Relaxed surfaces of Mo2Ga2C (P63/mmc)

Miller indices refer to the conventional cell with roughly a = 3.0 Å, c = 18.0 Å. A slab's termination, or an adsorbate's site, needn't be the most stable one. Unless it was free, the lattice is the bulk crystal's, which may come from another functional.

A (10-10) slab (8 C, 16 Ga and 16 Mo atoms), relaxed in RPBE:
40
Lattice="3.078 0 0 0 18.232 0 0 0 26.1309" pbc="T T F"
Ga 1.539 12.379 7.372
Ga 1.539 14.969 7.372
Mo 0 10.384 8.427
Mo 0 16.964 8.427
C 1.539 0.036 8.943
C 1.539 9.08 8.943
Mo 0 1.068 9.94
Mo 0 8.048 9.94
Ga 0 12.439 10.074
Ga 0 14.908 10.074
Ga 1.539 3.274 10.59
Ga 1.539 5.842 10.59
Mo 1.539 10.271 10.88
Mo 1.539 17.077 10.88
C 0 0.04 11.733
C 0 9.076 11.733
Mo 1.539 1.182 12.662
Mo 1.539 7.934 12.662
Ga 1.539 12.436 12.727
Ga 1.539 14.912 12.727
Ga 0 3.32 13.404
Ga 0 5.796 13.404
Mo 0 10.298 13.469
Mo 0 17.05 13.469
C 1.539 9.156 14.398
C 1.539 18.192 14.398
Mo 0 1.155 15.25
Mo 0 7.961 15.25
Ga 0 12.39 15.541
Ga 0 14.958 15.541
Ga 1.539 3.323 16.057
Ga 1.539 5.792 16.057
Mo 1.539 10.184 16.191
Mo 1.539 17.164 16.191
C 0 9.152 17.188
C 0 18.196 17.188
Mo 1.539 1.268 17.704
Mo 1.539 7.848 17.704
Ga 0 3.263 18.759
Ga 0 5.853 18.759

A (10-10) slab with C added as an adsorbate (17 C, 32 Ga and 32 Mo atoms), relaxed in RPBE with the first 40 atoms held:
81
Lattice="6.1559 0 0 0 18.232 0 0 0 26.1309" pbc="T T F"
Ga 1.539 12.379 6.122
Ga 4.617 12.379 6.122
Ga 1.539 14.969 6.122
Ga 4.617 14.969 6.122
Mo 0 10.384 7.177
Mo 3.078 10.384 7.177
Mo 0 16.964 7.177
Mo 3.078 16.964 7.177
C 1.539 0.036 7.693
C 4.617 0.036 7.693
C 1.539 9.08 7.693
C 4.617 9.08 7.693
Mo 0 1.068 8.69
Mo 3.078 1.068 8.69
Mo 0 8.048 8.69
Mo 3.078 8.048 8.69
Ga 0 12.439 8.824
Ga 3.078 12.439 8.824
Ga 0 14.908 8.824
Ga 3.078 14.908 8.824
Ga 1.539 3.274 9.34
Ga 4.617 3.274 9.34
Ga 1.539 5.842 9.34
Ga 4.617 5.842 9.34
Mo 1.539 10.271 9.63
Mo 4.617 10.271 9.63
Mo 1.539 17.077 9.63
Mo 4.617 17.077 9.63
C 0 0.04 10.483
C 3.078 0.04 10.483
C 0 9.076 10.483
C 3.078 9.076 10.483
Mo 1.539 1.182 11.412
Mo 4.617 1.182 11.412
Mo 1.539 7.934 11.412
Mo 4.617 7.934 11.412
Ga 1.539 12.436 11.477
Ga 4.617 12.436 11.477
Ga 1.539 14.912 11.477
Ga 4.617 14.912 11.477
Ga 0 3.324 12.135
Ga 3.078 3.316 12.143
Ga 0 5.803 12.183
Ga 3.078 5.798 12.196
Mo 0 10.296 12.214
Mo 3.078 10.298 12.215
Mo 0 17.064 12.219
Mo 3.078 17.061 12.236
C 1.54 9.153 13.146
C 4.616 9.153 13.146
C 1.538 18.226 13.15
C 4.618 18.226 13.15
Mo 0 1.179 14.044
Mo 3.078 1.17 14.021
Mo 0 7.97 14.013
Mo 3.078 7.967 14.012
Ga 3.078 12.409 14.243
Ga 0 14.97 14.188
Ga 3.078 14.952 14.235
Ga 0 12.406 14.26
Ga 1.51 3.293 14.862
Ga 4.646 3.293 14.862
Ga 1.53 5.793 14.858
Ga 4.626 5.793 14.858
Mo 1.539 10.218 14.913
Mo 4.617 10.218 14.913
Mo 1.569 17.146 14.909
Mo 4.587 17.146 14.91
C 0 18.142 15.77
C 0 9.192 15.923
C 3.078 9.197 15.924
C 3.078 18.157 15.97
Mo 1.543 7.902 16.464
Mo 4.613 7.902 16.464
Mo 1.461 1.201 16.614
Mo 4.695 1.202 16.615
Ga 3.076 3.333 17.367
Ga 6.151 3.526 17.541
Ga 3.078 5.922 17.51
Ga 0 6.02 17.558
C 6.155 1.566 17.937

A (10-10) slab with C added as an adsorbate (17 C, 32 Ga and 32 Mo atoms), relaxed in RPBE with the first 40 atoms held:
81
Lattice="6.1559 0 0 0 18.232 0 0 0 26.1309" pbc="T T F"
Ga 1.539 12.379 6.122
Ga 4.617 12.379 6.122
Ga 1.539 14.969 6.122
Ga 4.617 14.969 6.122
Mo 0 10.384 7.177
Mo 3.078 10.384 7.177
Mo 0 16.964 7.177
Mo 3.078 16.964 7.177
C 1.539 0.036 7.693
C 4.617 0.036 7.693
C 1.539 9.08 7.693
C 4.617 9.08 7.693
Mo 0 1.068 8.69
Mo 3.078 1.068 8.69
Mo 0 8.048 8.69
Mo 3.078 8.048 8.69
Ga 0 12.439 8.824
Ga 3.078 12.439 8.824
Ga 0 14.908 8.824
Ga 3.078 14.908 8.824
Ga 1.539 3.274 9.34
Ga 4.617 3.274 9.34
Ga 1.539 5.842 9.34
Ga 4.617 5.842 9.34
Mo 1.539 10.271 9.63
Mo 4.617 10.271 9.63
Mo 1.539 17.077 9.63
Mo 4.617 17.077 9.63
C 0 0.04 10.483
C 3.078 0.04 10.483
C 0 9.076 10.483
C 3.078 9.076 10.483
Mo 1.539 1.182 11.412
Mo 4.617 1.182 11.412
Mo 1.539 7.934 11.412
Mo 4.617 7.934 11.412
Ga 1.539 12.436 11.477
Ga 4.617 12.436 11.477
Ga 1.539 14.912 11.477
Ga 4.617 14.912 11.477
Ga 3.078 3.31 12.124
Ga 0 3.313 12.188
Ga 0 5.796 12.173
Ga 3.078 5.794 12.175
Mo 0 10.297 12.212
Mo 3.078 10.299 12.215
Mo 3.078 17.045 12.211
Mo 0 17.07 12.224
C 1.539 9.157 13.145
C 4.617 9.157 13.145
C 1.537 18.205 13.141
C 4.619 18.205 13.141
Mo 3.078 1.112 14.027
Mo 0 7.968 14.006
Mo 3.078 7.97 14.006
Mo 0 1.161 14.055
Ga 0.001 14.945 14.176
Ga 0 12.394 14.251
Ga 3.078 12.385 14.261
Ga 3.079 14.926 14.279
Ga 1.573 3.306 14.796
Ga 4.584 3.307 14.795
Ga 1.527 5.794 14.821
Ga 4.628 5.794 14.821
Mo 1.534 10.201 14.926
Mo 4.622 10.2 14.926
Mo 1.577 17.119 14.899
Mo 4.581 17.118 14.899
C 0 9.174 15.936
C 3.078 9.186 15.928
C 3.078 18.179 15.974
C 0.001 17.76 16.171
Mo 1.509 1.237 16.536
Mo 4.647 1.238 16.536
Mo 1.544 7.88 16.453
Mo 4.611 7.879 16.453
Ga 0.003 3.405 17.33
C 6.155 0.136 17.417
Ga 3.078 3.283 17.412
Ga 0 5.937 17.497
Ga 3.078 5.874 17.489

A (10-10) slab with O added as an adsorbate (16 C, 32 Ga, 32 Mo and 1 O atoms), relaxed in RPBE with the first 40 atoms held:
81
Lattice="6.1559 0 0 0 18.232 0 0 0 26.1309" pbc="T T F"
Ga 1.539 12.379 6.122
Ga 4.617 12.379 6.122
Ga 1.539 14.969 6.122
Ga 4.617 14.969 6.122
Mo 0 10.384 7.177
Mo 3.078 10.384 7.177
Mo 0 16.964 7.177
Mo 3.078 16.964 7.177
C 1.539 0.036 7.693
C 4.617 0.036 7.693
C 1.539 9.08 7.693
C 4.617 9.08 7.693
Mo 0 1.068 8.69
Mo 3.078 1.068 8.69
Mo 0 8.048 8.69
Mo 3.078 8.048 8.69
Ga 0 12.439 8.824
Ga 3.078 12.439 8.824
Ga 0 14.908 8.824
Ga 3.078 14.908 8.824
Ga 1.539 3.274 9.34
Ga 4.617 3.274 9.34
Ga 1.539 5.842 9.34
Ga 4.617 5.842 9.34
Mo 1.539 10.271 9.63
Mo 4.617 10.271 9.63
Mo 1.539 17.077 9.63
Mo 4.617 17.077 9.63
C 0 0.04 10.483
C 3.078 0.04 10.483
C 0 9.076 10.483
C 3.078 9.076 10.483
Mo 1.539 1.182 11.412
Mo 4.617 1.182 11.412
Mo 1.539 7.934 11.412
Mo 4.617 7.934 11.412
Ga 1.539 12.436 11.477
Ga 4.617 12.436 11.477
Ga 1.539 14.912 11.477
Ga 4.617 14.912 11.477
Ga 3.1 3.32 12.108
Ga 6.134 3.32 12.108
Ga 0.009 5.799 12.172
Ga 3.069 5.799 12.172
Mo 0 10.298 12.216
Mo 3.077 10.298 12.216
Mo 3.085 17.062 12.229
Mo 6.149 17.062 12.229
C 1.539 9.161 13.149
C 4.617 9.156 13.148
C 4.617 18.219 13.136
C 1.539 18.221 13.166
Mo 3.092 1.177 14.017
Mo 6.142 1.177 14.017
Mo 0.002 7.967 14.009
Mo 3.076 7.967 14.009
Ga 0.006 14.978 14.247
Ga 3.072 14.978 14.247
Ga 0.007 12.406 14.269
Ga 3.071 12.406 14.269
Ga 1.539 3.291 14.678
Ga 4.617 3.331 14.795
Ga 1.539 5.786 14.847
Ga 4.617 5.805 14.813
Mo 1.539 10.203 14.931
Mo 4.617 10.201 14.927
Mo 1.539 17.188 14.932
Mo 4.617 17.155 14.91
C 3.079 9.173 15.934
C 6.155 9.173 15.934
C 0.008 18.211 15.908
C 3.07 18.211 15.908
Mo 4.617 1.268 16.453
Mo 1.539 7.869 16.459
Mo 4.617 7.87 16.454
Mo 1.539 0.997 16.999
Ga 3.144 3.307 17.407
Ga 6.09 3.307 17.407
Ga 0.026 5.878 17.485
Ga 3.052 5.878 17.485
O 1.539 0.508 18.628

A (10-10) slab with O added as an adsorbate (16 C, 32 Ga, 32 Mo and 1 O atoms), relaxed in RPBE with the first 40 atoms held:
81
Lattice="6.1559 0 0 0 18.232 0 0 0 26.1309" pbc="T T F"
Ga 1.539 12.379 6.122
Ga 4.617 12.379 6.122
Ga 1.539 14.969 6.122
Ga 4.617 14.969 6.122
Mo 0 10.384 7.177
Mo 3.078 10.384 7.177
Mo 0 16.964 7.177
Mo 3.078 16.964 7.177
C 1.539 0.036 7.693
C 4.617 0.036 7.693
C 1.539 9.08 7.693
C 4.617 9.08 7.693
Mo 0 1.068 8.69
Mo 3.078 1.068 8.69
Mo 0 8.048 8.69
Mo 3.078 8.048 8.69
Ga 0 12.439 8.824
Ga 3.078 12.439 8.824
Ga 0 14.908 8.824
Ga 3.078 14.908 8.824
Ga 1.539 3.274 9.34
Ga 4.617 3.274 9.34
Ga 1.539 5.842 9.34
Ga 4.617 5.842 9.34
Mo 1.539 10.271 9.63
Mo 4.617 10.271 9.63
Mo 1.539 17.077 9.63
Mo 4.617 17.077 9.63
C 0 0.04 10.483
C 3.078 0.04 10.483
C 0 9.076 10.483
C 3.078 9.076 10.483
Mo 1.539 1.182 11.412
Mo 4.617 1.182 11.412
Mo 1.539 7.934 11.412
Mo 4.617 7.934 11.412
Ga 1.539 12.436 11.477
Ga 4.617 12.436 11.477
Ga 1.539 14.912 11.477
Ga 4.617 14.912 11.477
Ga 0 3.317 12.145
Ga 3.078 3.312 12.155
Ga 0 5.799 12.175
Ga 3.078 5.796 12.183
Mo 0 10.295 12.216
Mo 3.078 10.297 12.217
Mo 0 17.059 12.219
Mo 3.078 17.062 12.223
C 1.54 9.151 13.146
C 4.616 9.151 13.146
C 1.538 18.208 13.155
C 4.618 18.208 13.155
Mo 0 1.143 14.042
Mo 3.078 1.166 14.035
Mo 0 7.966 14.012
Mo 3.078 7.962 14.012
Ga 3.078 12.399 14.248
Ga 0 14.95 14.208
Ga 0 12.393 14.256
Ga 3.078 14.946 14.269
Ga 1.509 3.301 14.854
Ga 4.647 3.301 14.854
Ga 1.529 5.8 14.851
Ga 4.627 5.8 14.851
Mo 1.538 10.208 14.917
Mo 4.618 10.208 14.917
Mo 1.565 17.143 14.926
Mo 4.59 17.143 14.926
C 0 9.18 15.926
C 3.078 9.187 15.925
C 0 18.076 15.865
C 3.078 18.172 15.991
Mo 1.482 1.197 16.533
Mo 4.673 1.197 16.533
Mo 1.546 7.893 16.472
Mo 4.61 7.893 16.472
Ga 3.078 3.289 17.398
Ga 0 3.554 17.421
Ga 3.078 5.894 17.505
Ga 0 6.074 17.631
O 0 1.679 17.942

A (10-10) slab (16 C, 32 Ga and 32 Mo atoms), relaxed in RPBE with the first 40 atoms held:
80
Lattice="6.1559 0 0 0 18.232 0 0 0 26.1309" pbc="T T F"
Ga 1.539 12.379 6.122
Ga 4.617 12.379 6.122
Ga 1.539 14.969 6.122
Ga 4.617 14.969 6.122
Mo 0 10.384 7.177
Mo 3.078 10.384 7.177
Mo 0 16.964 7.177
Mo 3.078 16.964 7.177
C 1.539 0.036 7.693
C 4.617 0.036 7.693
C 1.539 9.08 7.693
C 4.617 9.08 7.693
Mo 0 1.068 8.69
Mo 3.078 1.068 8.69
Mo 0 8.048 8.69
Mo 3.078 8.048 8.69
Ga 0 12.439 8.824
Ga 3.078 12.439 8.824
Ga 0 14.908 8.824
Ga 3.078 14.908 8.824
Ga 1.539 3.274 9.34
Ga 4.617 3.274 9.34
Ga 1.539 5.842 9.34
Ga 4.617 5.842 9.34
Mo 1.539 10.271 9.63
Mo 4.617 10.271 9.63
Mo 1.539 17.077 9.63
Mo 4.617 17.077 9.63
C 0 0.04 10.483
C 3.078 0.04 10.483
C 0 9.076 10.483
C 3.078 9.076 10.483
Mo 1.539 1.182 11.412
Mo 4.617 1.182 11.412
Mo 1.539 7.934 11.412
Mo 4.617 7.934 11.412
Ga 1.539 12.436 11.477
Ga 4.617 12.436 11.477
Ga 1.539 14.912 11.477
Ga 4.617 14.912 11.477
Ga 0 3.32 12.153
Ga 3.078 3.32 12.153
Ga 0 5.796 12.151
Ga 3.078 5.796 12.151
Mo 0 10.298 12.218
Mo 3.078 10.298 12.218
Mo -0.001 17.051 12.218
Mo 3.079 17.051 12.218
C 1.539 9.158 13.147
C 4.617 9.157 13.148
C 1.539 18.19 13.147
C 4.617 18.191 13.148
Mo 0 1.155 13.999
Mo 3.078 1.155 13.999
Mo 0 7.963 14.001
Mo 3.078 7.963 14.001
Ga -0.001 12.39 14.278
Ga 3.078 12.39 14.278
Ga 0.001 14.96 14.279
Ga 3.077 14.96 14.279
Ga 1.539 3.325 14.805
Ga 4.617 3.326 14.798
Ga 1.539 5.794 14.806
Ga 4.617 5.795 14.807
Mo 1.539 10.188 14.937
Mo 4.617 10.187 14.938
Mo 1.539 17.162 14.936
Mo 4.617 17.163 14.937
C 0 9.158 15.938
C 3.078 9.158 15.938
C 0 18.193 15.935
C 3.078 18.193 15.935
Mo 1.539 1.266 16.449
Mo 4.617 1.267 16.446
Mo 1.539 7.854 16.451
Mo 4.617 7.852 16.451
Ga 0.004 3.266 17.491
Ga 3.074 3.266 17.491
Ga 0.005 5.854 17.499
Ga 3.073 5.854 17.499
